Relaxed point defects in KLiC2 (Pmmn)

Each is one defect in a periodic cell, named by the atoms that it adds and removes. Nearby atoms may have rearranged, and its site needn't be the most stable one. Unless it was free, the lattice is the bulk crystal's, which may come from another functional.

One K vacancy (C32K15Li16, charge -1), loosely relaxed in r2SCAN:
63
Lattice="-8.2476 0 6.3823 -8.2476 0 -6.3823 0 -10.1172 6.3823" pbc="T T T"
K -9.173 -1.123 -4.096
K -7.216 -3.786 -2.198
C -9.263 -5.698 -1.167
C -13.417 -1.892 -1.168
C -13.378 -0.638 -1.219
C -9.301 -1.946 -1.1
C -5.132 -1.947 -1.101
C -9.312 -0.692 -1.1
C -5.123 -0.691 -1.102
Li -7.214 -6.313 -0.075
Li -7.218 -1.221 -0.093
Li -11.287 -6.32 -0.005
Li -11.393 -1.27 -0.005
Li -3.039 -1.269 -0.007
Li -13.401 -3.756 0.058
Li -9.278 -3.837 0.061
Li -5.155 -3.839 0.061
C -7.217 -9.479 0.974
C -7.213 -8.228 0.976
C -11.278 -4.421 1.188
C -7.216 -4.437 1.167
C -3.155 -4.421 1.186
C -11.403 -3.169 1.188
C -7.215 -3.182 1.158
C -3.032 -3.169 1.185
K -13.382 -6.348 2.143
K -9.299 -1.244 2.145
K -5.134 -1.242 2.144
K -9.172 -6.467 2.287
K -5.26 -6.466 2.286
K -13.509 -1.121 2.287
K -11.281 -8.855 4.196
K -3.153 -8.854 4.199
K -11.34 -3.796 4.191
K -7.214 -3.805 4.186
K -3.095 -3.795 4.192
C -13.378 -6.952 5.165
C -1.054 -6.952 5.167
C -13.417 -5.698 5.214
C -9.263 -1.894 5.213
C -9.301 -0.64 5.163
C -9.314 -6.901 5.284
C -5.125 -6.899 5.285
C -9.299 -5.644 5.282
C -5.13 -5.643 5.284
Li -9.061 -8.853 6.215
Li -5.384 -8.852 6.209
Li -7.219 -6.37 6.291
Li -7.218 -1.28 6.305
Li -13.397 -8.853 6.352
Li -1.036 -8.854 6.352
Li -11.395 -6.323 6.376
Li -9.277 -3.753 6.442
C -11.396 -9.482 7.529
C -7.219 -9.482 7.547
C -3.037 -9.481 7.527
C -11.395 -8.228 7.53
C -7.218 -8.225 7.546
C -3.036 -8.227 7.528
C -7.217 -4.406 7.541
C -7.215 -3.151 7.549
K -9.297 -6.346 8.527
K -7.216 -8.854 10.543

One Li vacancy (C32K16Li15, charge -1), loosely relaxed in r2SCAN:
63
Lattice="-8.2476 0 6.3823 -8.2476 0 -6.3823 0 -10.1172 6.3823" pbc="T T T"
K -9.253 -1.276 -4.199
K -7.215 -3.975 -2.039
C -13.41 -1.906 -1.156
C -9.336 -1.873 -1.22
C -5.108 -1.879 -1.21
C -13.355 -0.653 -1.215
C -9.277 -0.619 -1.156
C -5.164 -0.626 -1.154
C -9.427 -5.693 -1.147
Li -11.346 -1.261 -0.059
Li -3.096 -1.262 -0.057
Li -7.227 -1.197 -0.113
Li -13.403 -3.794 0.047
Li -9.33 -3.753 0.007
Li -5.107 -3.765 0.015
C -7.222 -9.655 0.989
C -7.231 -2.995 0.985
C -11.344 -3.151 1.128
C -3.088 -3.154 1.126
C -11.366 -4.407 1.155
C -3.063 -4.41 1.153
C -7.209 -8.475 1.427
C -7.187 -4.172 1.423
K -9.08 -6.314 1.96
K -5.329 -6.331 1.976
K -13.37 -6.322 2.24
K -13.433 -1.276 2.185
K -5.186 -1.254 2.181
K -9.258 -1.245 2.184
K -11.282 -8.824 4.148
K -3.156 -8.825 4.149
K -11.279 -3.819 4.146
K -3.156 -3.82 4.145
K -7.219 -8.819 4.248
K -7.215 -3.825 4.246
C -13.256 -6.953 5.238
C -1.182 -6.948 5.235
C -13.248 -5.697 5.231
C -9.273 -1.905 5.226
C -9.335 -0.652 5.168
C -5.188 -6.95 5.266
C -9.245 -6.948 5.262
C -9.243 -5.693 5.26
C -5.186 -5.696 5.264
Li -11.295 -6.323 6.349
Li -7.221 -1.329 6.268
Li -13.359 -8.885 6.396
Li -5.157 -8.852 6.434
Li -1.081 -8.886 6.395
Li -9.281 -8.848 6.431
Li -7.216 -6.322 6.408
Li -3.134 -6.322 6.353
Li -9.276 -3.795 6.427
C -11.344 -9.493 7.512
C -7.221 -9.454 7.537
C -3.099 -9.494 7.51
C -11.309 -8.238 7.537
C -3.117 -8.237 7.536
C -7.218 -3.19 7.537
C -7.217 -8.2 7.609
C -7.216 -4.443 7.61
K -9.306 -6.321 8.624
K -7.218 -8.672 10.727

One C vacancy (C31K16Li16, charge +2), loosely relaxed in r2SCAN:
63
Lattice="-8.2476 0 6.3823 -8.2476 0 -6.3823 0 -10.1172 6.3823" pbc="T T T"
K -9.393 -1.318 -4.22
K -7.208 -3.65 -2.326
C -9.346 -1.911 -1.268
C -5.089 -1.922 -1.25
C -9.285 -0.656 -1.24
C -5.154 -0.666 -1.24
C -9.387 -6.552 -1.065
C -13.397 -1.842 -1.142
C -13.482 -0.59 -1.048
C -8.332 -7.06 -0.551
Li -7.224 -1.226 -0.172
Li -11.327 -1.265 -0.094
Li -3.119 -1.275 -0.087
Li -7.227 -5.436 -0.027
C -7.148 -7.502 0.073
Li -13.362 -3.799 0.054
Li -5.061 -3.567 0.168
Li -9.359 -3.514 0.187
C -7.227 -3.115 0.861
C -11.316 -3.169 1.109
C -3.115 -3.174 1.118
C -11.29 -4.424 1.156
C -3.126 -4.429 1.176
C -7.199 -4.169 1.544
K -13.397 -6.348 2.192
K -9.23 -6.308 2.233
K -5.193 -6.303 2.24
K -13.292 -1.32 2.164
K -9.273 -1.251 2.239
K -5.173 -1.273 2.233
K -11.369 -8.779 4.182
K -7.215 -8.803 4.235
K -3.098 -8.792 4.159
K -11.345 -3.966 4.202
K -3.085 -3.96 4.211
K -7.213 -3.876 4.337
C -13.251 -6.438 5.241
C -9.28 -1.847 5.242
C -9.267 -6.966 5.26
C -5.16 -6.968 5.264
C -9.274 -5.712 5.325
C -5.149 -5.714 5.328
C -9.218 -0.594 5.328
C -14.27 -6.985 5.786
Li -7.219 -1.478 6.104
Li -9.291 -8.884 6.397
Li -5.149 -8.889 6.405
Li -1.192 -8.851 6.39
Li -13.328 -8.847 6.425
Li -11.323 -6.334 6.371
Li -7.217 -6.32 6.398
Li -3.096 -6.35 6.37
Li -9.312 -3.8 6.437
C -7.222 -9.513 7.436
C -11.352 -9.496 7.497
C -3.099 -9.506 7.504
C -7.221 -8.256 7.484
C -11.396 -8.24 7.534
C -7.216 -3.099 7.529
C -3.061 -8.25 7.554
C -7.217 -4.357 7.556
K -9.281 -6.361 8.598
K -7.212 -8.969 10.364

One C vacancy (C31K16Li16, charge +3, atomic moments summing to 0.5 μB), loosely relaxed in r2SCAN:
63
Lattice="-8.2476 0 6.3823 -8.2476 0 -6.3823 0 -10.1172 6.3823" pbc="T T T"
K -9.388 -1.342 -4.19
K -7.118 -3.527 -2.342
C -9.311 -1.921 -1.233
C -5.059 -1.873 -1.2
C -9.311 -0.664 -1.181
C -5.162 -0.621 -1.213
C -13.421 -1.883 -1.141
C -13.476 -0.632 -1.043
C -9.246 -6.934 -0.856
C -8.066 -7.286 -0.529
C -6.74 -7.565 -0.209
Li -7.357 -5.413 -0.155
Li -11.35 -1.263 -0.08
Li -7.207 -1.229 -0.11
Li -13.384 -3.82 0.03
Li -4.986 -3.661 0.027
Li -3.138 -1.275 -0.04
Li -9.336 -3.425 0.275
C -7.229 -3.125 0.943
C -11.248 -4.453 1.013
C -11.333 -3.203 1.113
C -3.106 -3.168 1.138
C -3.077 -4.421 1.219
C -15.458 -3.123 1.172
C -11.387 -8.26 1.264
C -7.349 -4.261 1.465
K -13.42 -6.286 2.184
K -13.296 -1.351 2.19
K -5.187 -1.329 2.197
K -9.315 -1.227 2.237
K -9.355 -6.309 2.306
K -5.173 -6.216 2.257
K -3.171 -8.85 4.1
K -11.245 -3.797 4.14
K -11.375 -8.85 4.216
K -3.118 -3.841 4.212
K -7.233 -8.814 4.316
K -7.233 -3.899 4.278
C -13.299 -5.731 5.245
C -9.314 -6.968 5.267
C -5.131 -6.972 5.259
C -9.299 -5.712 5.313
C -5.142 -5.715 5.286
C -9.251 -1.856 5.258
C -9.279 -0.606 5.374
C -14.069 -6.666 5.629
Li -7.223 -1.563 6.119
Li -9.325 -8.878 6.41
Li -5.156 -8.872 6.441
Li -1.433 -8.919 6.391
Li -3.109 -6.423 6.363
Li -7.223 -6.311 6.377
Li -11.293 -6.249 6.378
Li -13.36 -8.968 6.482
Li -9.304 -3.813 6.452
C -7.252 -9.494 7.442
C -11.472 -8.202 7.448
C -11.389 -9.456 7.506
C -7.236 -8.238 7.489
C -7.223 -4.38 7.535
C -3.166 -9.516 7.58
K -9.268 -6.374 8.595
K -7.244 -9.232 10.297

One C vacancy (C31K16Li16, charge +1, atomic moments summing to 0.4 μB), loosely relaxed in r2SCAN:
63
Lattice="-8.2476 0 6.3823 -8.2476 0 -6.3823 0 -10.1172 6.3823" pbc="T T T"
K -9.34 -1.282 -4.15
K -7.065 -3.601 -2.342
C -9.305 -1.958 -1.187
C -13.412 -1.883 -1.155
C -4.984 -1.865 -1.223
C -5.138 -0.621 -1.161
C -9.339 -0.702 -1.134
C -9.322 -6.86 -0.999
C -13.531 -0.64 -0.998
C -8.092 -7.093 -0.724
C -6.762 -7.328 -0.363
Li -4.839 -3.704 -0.09
Li -11.382 -1.259 -0.073
Li -7.164 -1.279 -0.132
Li -7.222 -5.345 -0.024
Li -13.384 -3.821 0.038
Li -3.092 -1.276 -0.026
Li -9.346 -3.539 0.26
C -7.188 -3.179 0.918
C -11.271 -4.458 1.046
C -11.353 -3.205 1.09
C -3.065 -3.16 1.173
C -3.055 -4.411 1.287
C -7.502 -4.183 1.607
K -9.254 -6.48 2.215
K -13.41 -6.319 2.21
K -5.258 -6.262 2.167
K -5.167 -1.369 2.208
K -13.331 -1.33 2.203
K -9.317 -1.264 2.214
K -3.162 -8.823 4.126
K -11.157 -3.822 4.054
K -3.074 -3.917 4.243
K -7.238 -8.875 4.262
K -11.496 -8.768 4.296
K -7.223 -3.883 4.376
C -13.197 -5.59 5.132
C -9.244 -1.878 5.246
C -9.301 -6.99 5.271
C -5.167 -6.98 5.266
C -9.293 -5.735 5.336
C -5.143 -5.724 5.287
C -9.303 -0.627 5.355
C -14.043 -6.484 5.472
Li -3.056 -6.435 6.35
Li -11.351 -6.206 6.347
Li -7.245 -1.434 6.279
Li -9.333 -8.898 6.399
Li -5.165 -8.877 6.443
Li -1.272 -8.882 6.415
Li -7.238 -6.379 6.394
Li -9.3 -3.822 6.479
Li -13.69 -8.95 6.608
C -11.519 -8.195 7.41
C -7.248 -9.556 7.467
C -11.398 -9.443 7.512
C -7.246 -8.3 7.5
C -7.209 -3.205 7.496
C -3.165 -9.526 7.585
C -3.152 -8.271 7.631
C -7.232 -4.459 7.57
K -9.293 -6.43 8.646
K -7.287 -9.193 10.364

One interstitial C atom (C33K16Li16, charge +2), relaxed in r2SCAN:
65
Lattice="-8.2476 0 6.3823 -8.2476 0 -6.3823 0 -10.1172 6.3823" pbc="T T T"
K -9.411 -1.305 -4.015
K -7.217 -3.792 -2.141
C -13.241 -1.045 -1.178
C -9.277 -5.689 -1.141
C -9.285 -0.658 -1.107
C -5.15 -0.658 -1.101
C -9.255 -1.912 -1.049
C -5.182 -1.912 -1.045
C -14.256 -0.391 -0.842
Li -7.213 -6.373 -0.112
Li -11.276 -1.273 -0.022
Li -7.22 -1.344 -0.005
Li -3.155 -1.266 -0.029
Li -9.474 -8.668 0.057
Li -9.255 -3.822 0.07
Li -5.179 -3.824 0.066
Li -13.385 -4.077 0.298
Li -15.446 -1.637 0.476
C -7.21 -8.569 0.634
C -11.387 -3.174 1.123
C -3.031 -3.174 1.104
C -7.214 -4.527 1.195
C -11.348 -4.429 1.16
C -3.083 -4.427 1.158
C -7.22 -3.27 1.246
C -7.207 -9.699 1.321
K -13.321 -6.404 2.214
K -9.304 -6.318 2.213
K -5.128 -6.318 2.219
K -9.26 -1.257 2.179
K -5.172 -1.265 2.169
K -13.258 -1.307 2.383
K -11.309 -8.905 4.147
K -3.133 -8.894 4.149
K -7.217 -8.922 4.198
K -11.328 -3.732 4.242
K -7.214 -3.724 4.232
K -3.106 -3.731 4.238
C -13.301 -6.94 5.189
C -9.285 -6.913 5.186
C -5.155 -6.91 5.185
C -1.128 -6.94 5.194
C -13.402 -5.689 5.237
C -9.259 -5.656 5.215
C -5.17 -5.652 5.217
C -9.446 -1.002 5.206
C -8.411 -0.382 5.545
C -15.454 -9.913 6.093
Li -7.218 -6.424 6.295
Li -11.33 -6.326 6.304
Li -3.105 -6.324 6.307
Li -9.276 -8.843 6.381
Li -5.161 -8.843 6.383
Li -13.209 -8.661 6.446
Li -9.288 -4.087 6.681
C -7.22 -8.29 7.367
C -11.339 -9.493 7.518
C -7.22 -9.541 7.467
C -3.094 -9.49 7.526
C -11.327 -8.237 7.5
C -3.104 -8.234 7.5
C -7.218 -4.651 7.566
C -7.214 -3.404 7.666
K -9.36 -6.407 8.601
K -7.218 -8.347 10.214

One interstitial C atom (C33K16Li16, charge -2), loosely relaxed in r2SCAN:
65
Lattice="-8.2476 0 6.3823 -8.2476 0 -6.3823 0 -10.1172 6.3823" pbc="T T T"
K -9.22 -1.262 -4.237
K -7.217 -3.838 -2.203
C -13.138 -1.002 -1.622
C -9.373 -5.655 -1.22
C -9.266 -1.878 -1.204
C -5.162 -1.89 -1.187
C -9.303 -0.624 -1.159
C -5.129 -0.636 -1.152
C -9.209 -6.899 -1.124
Li -11.435 -1.239 -0.141
Li -7.216 -1.209 -0.122
Li -2.988 -1.235 -0.132
Li -11.312 -6.304 -0.003
Li -9.311 -3.768 -0.045
Li -5.128 -3.787 -0.037
Li -7.236 -6.195 0.075
Li -9.035 -8.472 0.469
C -7.152 -10.007 0.887
C -7.216 -4.233 0.911
C -11.413 -4.385 1.132
C -3.053 -4.387 1.122
C -11.334 -3.134 1.057
C -3.073 -3.133 1.058
C -7.222 -3.003 1.145
C -11.272 -8.198 1.21
C -7.213 -8.777 1.343
C -7.289 -7.496 1.688
K -9.32 -1.201 2.012
K -5.105 -1.21 2.006
K -13.408 -6.415 2.238
K -13.415 -1.316 2.164
K -5.1 -6.074 2.344
K -9.362 -6.006 2.363
K -7.217 -8.833 4.139
K -7.209 -3.957 4.076
K -3.103 -3.729 4.131
K -11.41 -8.827 4.22
K -3.014 -8.826 4.233
K -11.328 -3.731 4.156
C -9.551 -1.002 4.764
C -13.323 -5.679 5.173
C -9.172 -2.122 5.181
C -5.233 -2.133 5.183
C -13.477 -6.923 5.28
C -9.312 -5.739 5.305
C -5.12 -5.749 5.284
C -9.319 -6.991 5.372
C -5.121 -7 5.357
Li -7.191 -1.619 6.287
Li -9.311 -8.875 6.406
Li -5.123 -8.882 6.404
Li -7.214 -6.438 6.376
Li -11.382 -6.313 6.384
Li -9.208 -3.868 6.436
Li -5.212 -3.884 6.43
Li -13.634 -8.561 6.817
C -11.426 -9.452 7.436
C -7.215 -9.507 7.445
C -3.001 -9.444 7.432
C -7.203 -4.651 7.546
C -7.219 -8.265 7.612
C -11.414 -8.206 7.6
C -7.225 -3.403 7.644
K -9.277 -6.399 8.607
K -7.228 -9.153 10.846

One interstitial C atom (C33K16Li16, charge +3, atomic moments summing to 0.5 μB), loosely relaxed in r2SCAN:
65
Lattice="-8.2476 0 6.3823 -8.2476 0 -6.3823 0 -10.1172 6.3823" pbc="T T T"
K -9.352 -1.313 -4.041
K -7.193 -3.668 -2.292
C -9.258 -5.64 -1.22
C -13.348 -1.86 -1.176
C -5.163 -0.679 -1.185
C -9.255 -0.664 -1.136
C -13.355 -0.605 -1.096
C -9.164 -1.9 -0.926
C -5.26 -1.906 -0.929
Li -7.227 -6.197 -0.58
Li -7.21 -0.986 -0.261
Li -11.307 -1.242 0.016
Li -9.683 -8.458 0.066
Li -9.323 -3.856 0.067
Li -5.097 -3.868 0.071
Li -13.343 -3.789 0.058
Li -3.218 -1.178 0.057
C -7.77 -9.586 0.607
C -7.562 -8.336 0.993
C -11.352 -4.352 1.107
C -3.061 -4.339 1.144
C -3.025 -3.086 1.065
C -11.321 -3.103 1.237
C -7.151 -4.595 1.398
C -7.25 -7.197 1.486
C -7.227 -5.855 1.521
K -13.45 -6.265 2.18
K -5.194 -1.333 2.212
K -13.386 -1.225 2.23
K -9.264 -1.236 2.195
K -4.644 -6.273 2.499
K -9.834 -6.209 2.535
K -3.119 -8.929 4.14
K -11.292 -8.879 4.158
K -7.224 -8.686 4.182
K -3.039 -3.71 4.212
K -7.172 -3.916 4.253
K -11.326 -3.573 4.283
C -1.116 -6.889 5.112
C -13.39 -6.919 5.192
C -13.384 -5.663 5.179
C -9.278 -6.877 5.319
C -5.153 -6.938 5.297
C -5.144 -5.682 5.326
C -9.292 -5.62 5.321
C -9.183 -0.931 5.313
C -8.551 -0.16 6.099
Li -13.159 -8.791 6.286
Li -11.338 -6.287 6.316
Li -3.166 -6.242 6.327
Li -6.941 -1.498 6.27
Li -9.287 -8.816 6.425
Li -5.172 -8.824 6.437
Li -7.205 -6.329 6.377
Li -9.259 -3.951 6.666
C -11.33 -9.466 7.545
C -7.212 -9.515 7.526
C -7.221 -8.26 7.47
C -11.33 -8.21 7.482
C -7.227 -4.397 7.53
C -7.21 -3.142 7.505
C -3.188 -9.442 7.552
C -3.192 -8.186 7.562
K -9.246 -6.378 8.556
K -7.122 -8.819 10.399

One interstitial C atom (C33K16Li16, charge +1, atomic moments summing to 0.5 μB), loosely relaxed in r2SCAN:
65
Lattice="-8.2476 0 6.3823 -8.2476 0 -6.3823 0 -10.1172 6.3823" pbc="T T T"
K -9.49 -1.283 -3.997
K -7.216 -3.801 -2.133
C -9.3 -5.671 -1.163
C -13.238 -1.006 -1.206
C -9.281 -0.66 -1.095
C -5.15 -0.655 -1.093
C -9.249 -1.914 -1.034
C -5.187 -1.909 -1.033
C -14.283 -0.44 -0.783
Li -7.208 -6.452 -0.13
Li -11.304 -1.253 -0.055
Li -7.214 -1.345 -0.001
Li -3.136 -1.264 -0.039
Li -9.352 -8.664 0.098
Li -9.254 -3.833 0.066
Li -5.181 -3.829 0.068
Li -13.392 -4.048 0.29
C -7.2 -8.579 0.604
Li -15.468 -1.558 0.768
C -11.401 -3.173 1.105
C -3.052 -3.18 1.117
C -7.212 -4.535 1.189
C -11.34 -4.427 1.157
C -3.086 -4.436 1.154
C -7.216 -3.278 1.265
C -7.25 -9.732 1.363
K -13.329 -6.413 2.191
K -9.267 -6.351 2.181
K -5.164 -6.364 2.187
K -9.268 -1.265 2.157
K -5.169 -1.256 2.178
K -13.187 -1.244 2.386
K -7.216 -8.951 4.139
K -11.306 -8.891 4.145
K -3.091 -8.903 4.174
K -11.313 -3.707 4.232
K -3.119 -3.723 4.238
K -7.222 -3.592 4.301
C -13.274 -6.911 5.114
C -1.124 -6.924 5.131
C -9.268 -6.902 5.167
C -5.156 -6.898 5.166
C -13.384 -5.663 5.224
C -9.261 -5.645 5.202
C -5.174 -5.641 5.208
C -9.451 -1.065 5.166
C -8.435 -0.473 5.623
C -15.484 -9.968 6.159
Li -7.219 -6.426 6.267
Li -11.337 -6.317 6.283
Li -3.085 -6.319 6.287
Li -9.264 -8.838 6.365
Li -5.163 -8.836 6.364
Li -13.282 -8.654 6.422
Li -9.292 -4.055 6.669
C -7.213 -8.285 7.376
C -11.309 -9.47 7.506
C -7.217 -9.537 7.474
C -3.113 -9.472 7.511
C -11.338 -8.216 7.464
C -3.093 -8.218 7.453
C -7.222 -4.668 7.535
C -7.21 -3.429 7.703
K -9.347 -6.419 8.583
K -7.211 -8.454 10.279

One interstitial C atom (C33K16Li16, charge -1, atomic moments summing to 0.5 μB), loosely relaxed in r2SCAN:
65
Lattice="-8.2476 0 6.3823 -8.2476 0 -6.3823 0 -10.1172 6.3823" pbc="T T T"
K -9.166 -1.263 -4.293
K -7.215 -3.833 -2.201
C -13.253 -0.758 -1.336
C -9.257 -6.896 -1.162
C -9.375 -5.647 -1.213
C -9.271 -1.88 -1.234
C -5.155 -1.9 -1.164
C -9.259 -0.626 -1.18
C -5.12 -0.646 -1.121
Li -9.325 -3.759 -0.054
Li -11.354 -1.26 -0.117
Li -7.18 -1.211 -0.082
Li -3.011 -1.247 -0.097
Li -5.171 -3.802 0.026
Li -7.398 -6.188 0.082
Li -9.122 -8.471 0.383
C -7.067 -9.943 0.871
C -7.286 -4.259 0.974
C -11.464 -4.382 1.125
C -3.094 -4.406 1.136
C -3.071 -3.15 1.096
C -11.326 -3.137 1.057
C -7.189 -3.02 1.128
C -11.298 -8.197 1.197
C -7.236 -8.72 1.318
C -7.532 -7.504 1.73
K -9.286 -1.249 2.065
K -5.095 -1.216 2.122
K -5.132 -6.283 2.225
K -13.359 -1.353 2.209
K -13.422 -6.386 2.257
K -9.487 -5.945 2.42
K -7.202 -3.959 4.073
K -3.11 -3.771 4.113
K -11.295 -8.825 4.166
K -7.187 -8.828 4.206
K -3.033 -8.844 4.216
K -11.361 -3.758 4.226
C -9.475 -0.919 4.858
C -5.171 -2.001 5.121
C -5.136 -5.736 5.232
C -9.191 -2.094 5.196
C -13.463 -7.016 5.315
C -5.119 -6.987 5.316
C -13.396 -5.761 5.266
C -9.308 -5.732 5.335
C -9.298 -6.985 5.371
Li -7.149 -1.546 6.209
Li -13.397 -9.027 6.401
Li -9.278 -8.878 6.427
Li -5.106 -8.865 6.427
Li -7.207 -6.39 6.383
Li -11.37 -6.344 6.392
Li -3.106 -6.303 6.364
Li -9.21 -3.856 6.431
Li -5.183 -3.847 6.376
C -11.358 -9.505 7.466
C -7.195 -9.492 7.501
C -3 -9.449 7.476
C -11.35 -8.253 7.57
C -7.201 -8.242 7.591
C -7.196 -4.571 7.555
C -7.156 -3.318 7.56
K -9.285 -6.365 8.584
K -7.31 -9.029 10.69

K in place of one C atom (C31K17Li16, charge +1), loosely relaxed in r2SCAN:
64
Lattice="-8.2476 0 6.3823 -8.2476 0 -6.3823 0 -10.1172 6.3823" pbc="T T T"
K -7.22 -0.774 -3.297
K -7.217 -3.991 -2.19
C -9.208 -1.844 -1.338
C -5.222 -1.847 -1.337
C -9.218 -0.587 -1.281
C -5.215 -0.59 -1.282
C -9.276 -5.737 -1.106
C -13.368 -1.864 -1.148
C -13.415 -0.609 -1.078
C -9.209 -6.991 -1.036
Li -11.152 -1.256 -0.19
Li -3.279 -1.259 -0.189
Li -7.216 -1.226 -0.071
Li -7.216 -6.433 0.048
Li -13.416 -3.765 0.007
Li -9.231 -3.77 -0.03
Li -5.199 -3.773 -0.03
Li -9.277 -8.863 0.181
C -11.155 -3.188 0.985
C -3.273 -3.188 0.989
C -11.35 -4.42 1.126
C -7.216 -4.427 1.113
C -3.089 -4.422 1.128
C -7.216 -3.17 1.06
C -7.215 -8.751 1.186
C -15.465 -2.983 1.225
K -12.921 -1.358 2.009
K -1.508 -1.35 2.013
K -13.389 -6.326 2.212
K -9.304 -6.336 2.17
K -5.131 -6.34 2.171
K -9.194 -1.256 2.211
K -5.236 -1.256 2.213
K -7.218 -3.72 4.126
K -11.394 -8.81 4.196
K -3.038 -8.812 4.199
K -7.221 -8.226 4.23
K -11.32 -3.863 4.167
K -3.112 -3.859 4.17
C -9.319 -1.861 5.227
C -13.474 -6.992 5.345
C -9.389 -6.874 5.292
C -5.048 -6.877 5.29
C -13.403 -5.739 5.273
C -9.208 -5.633 5.253
C -5.226 -5.635 5.25
C -9.258 -0.608 5.308
Li -7.215 -1.146 6.301
Li -9.273 -8.829 6.377
Li -5.162 -8.83 6.376
Li -11.353 -6.347 6.37
Li -3.085 -6.346 6.368
Li -7.217 -6.138 6.439
Li -9.27 -3.761 6.391
Li -13.402 -8.866 6.56
C -11.166 -9.495 7.453
C -3.268 -9.493 7.451
C -7.216 -9.406 7.474
C -7.217 -8.148 7.463
C -11.294 -8.25 7.557
C -3.14 -8.248 7.554
C -7.216 -4.24 7.582
K -9.294 -6.323 8.595
K -7.215 -8.852 10.527

K in place of one C atom (C31K17Li16, charge +3), loosely relaxed in r2SCAN:
64
Lattice="-8.2476 0 6.3823 -8.2476 0 -6.3823 0 -10.1172 6.3823" pbc="T T T"
K -9.688 -1.622 -4.007
K -7.152 -3.647 -2.259
C -9.302 -1.898 -1.181
C -5.099 -1.869 -1.246
C -9.251 -0.641 -1.197
C -5.136 -0.612 -1.218
C -13.415 -1.835 -1.109
C -9.309 -6.821 -0.924
C -13.536 -0.593 -0.947
C -8.189 -7.253 -0.476
Li -11.305 -1.272 -0.08
Li -3.148 -1.298 -0.076
Li -7.181 -1.154 -0.116
C -6.905 -7.514 0.037
Li -7.37 -5.517 -0.035
Li -13.375 -3.814 0.072
Li -5.119 -3.531 0.147
Li -9.309 -3.464 0.279
C -7.187 -2.998 0.959
C -11.281 -4.465 1.084
C -11.275 -3.209 1.108
C -3.225 -3.218 1.079
C -3.066 -4.456 1.204
K -7.599 -9.905 1.259
C -11.333 -8.305 1.252
C -15.513 -2.992 1.268
C -7.321 -4.162 1.405
K -13.39 -6.306 2.185
K -9.306 -6.31 2.25
K -5.163 -6.224 2.186
K -13.149 -1.447 2.227
K -9.257 -1.197 2.246
K -5.192 -1.232 2.267
K -3.21 -8.804 4.006
K -11.334 -8.756 4.205
K -11.333 -3.961 4.208
K -7.213 -3.986 4.192
K -3.089 -3.992 4.292
K -7.176 -8.722 4.44
C -13.13 -6.305 5.133
C -9.265 -1.848 5.244
C -5.081 -6.951 5.283
C -9.254 -6.944 5.287
C -9.233 -5.69 5.33
C -5.172 -5.699 5.322
C -9.267 -0.595 5.339
C -14.126 -6.866 5.695
Li -7.224 -1.839 5.893
Li -1.593 -8.814 6.146
Li -9.297 -8.856 6.426
Li -13.24 -8.76 6.359
Li -3.08 -6.41 6.386
Li -11.251 -6.313 6.358
Li -7.214 -6.224 6.441
Li -9.318 -3.811 6.444
Li -5.081 -8.862 6.458
C -11.353 -9.492 7.475
C -7.199 -9.43 7.45
C -11.383 -8.235 7.488
C -7.205 -8.174 7.496
C -3.065 -9.562 7.599
C -7.222 -4.248 7.576
K -9.26 -6.374 8.66
K -7.183 -8.988 10.335

K in place of one C atom (C31K17Li16, charge -1), relaxed in r2SCAN:
64
Lattice="-8.2476 0 6.3823 -8.2476 0 -6.3823 0 -10.1172 6.3823" pbc="T T T"
K -9.67 -1.115 -4.454
K -7.217 -0.935 -3.17
K -7.214 -4.04 -2.114
C -9.228 -1.886 -1.253
C -5.197 -1.893 -1.254
C -9.272 -6.953 -1.151
C -13.329 -1.881 -1.164
C -13.359 -0.622 -1.179
C -9.219 -0.628 -1.205
C -5.213 -0.636 -1.21
C -9.33 -5.696 -1.121
Li -3.26 -1.252 -0.175
Li -11.172 -1.247 -0.176
Li -9.258 -3.804 0.02
Li -5.162 -3.809 0.021
Li -13.406 -3.727 0.038
Li -7.214 -1.254 -0.029
Li -9.04 -8.838 0.104
Li -7.22 -6.778 0.075
Li -15.466 -0.802 0.056
C -11.22 -3.158 1.049
C -11.335 -4.405 1.147
C -7.212 -3.19 1.112
C -3.2 -3.157 1.061
C -7.222 -8.931 1.203
C -7.215 -4.448 1.176
C -3.109 -4.407 1.152
C -15.465 -3.033 1.232
K -13.004 -1.133 1.933
K -9.277 -6.443 2.147
K -5.158 -6.447 2.144
K -13.393 -6.321 2.196
K -9.217 -1.255 2.201
K -5.213 -1.258 2.21
K -7.22 -8.284 4.082
K -11.352 -8.805 4.204
K -3.086 -8.809 4.203
K -11.325 -3.828 4.151
K -3.101 -3.824 4.155
K -7.218 -3.677 4.2
C -13.427 -6.957 5.222
C -13.335 -5.701 5.246
C -9.364 -1.878 5.203
C -9.312 -0.62 5.187
C -9.343 -6.855 5.285
C -5.097 -6.861 5.287
C -9.224 -5.606 5.281
C -5.209 -5.611 5.276
Li -5.221 -8.83 6.349
Li -9.215 -8.826 6.35
Li -11.346 -6.319 6.354
Li -3.091 -6.321 6.352
Li -7.217 -6.188 6.406
Li -9.279 -3.72 6.424
Li -13.645 -8.85 6.491
C -11.094 -9.463 7.421
C -3.346 -9.464 7.415
C -7.215 -9.43 7.489
C -11.235 -8.219 7.509
C -7.219 -8.174 7.468
C -3.198 -8.222 7.512
C -7.215 -4.292 7.609
K -9.291 -6.314 8.583
K -7.219 -8.843 10.508
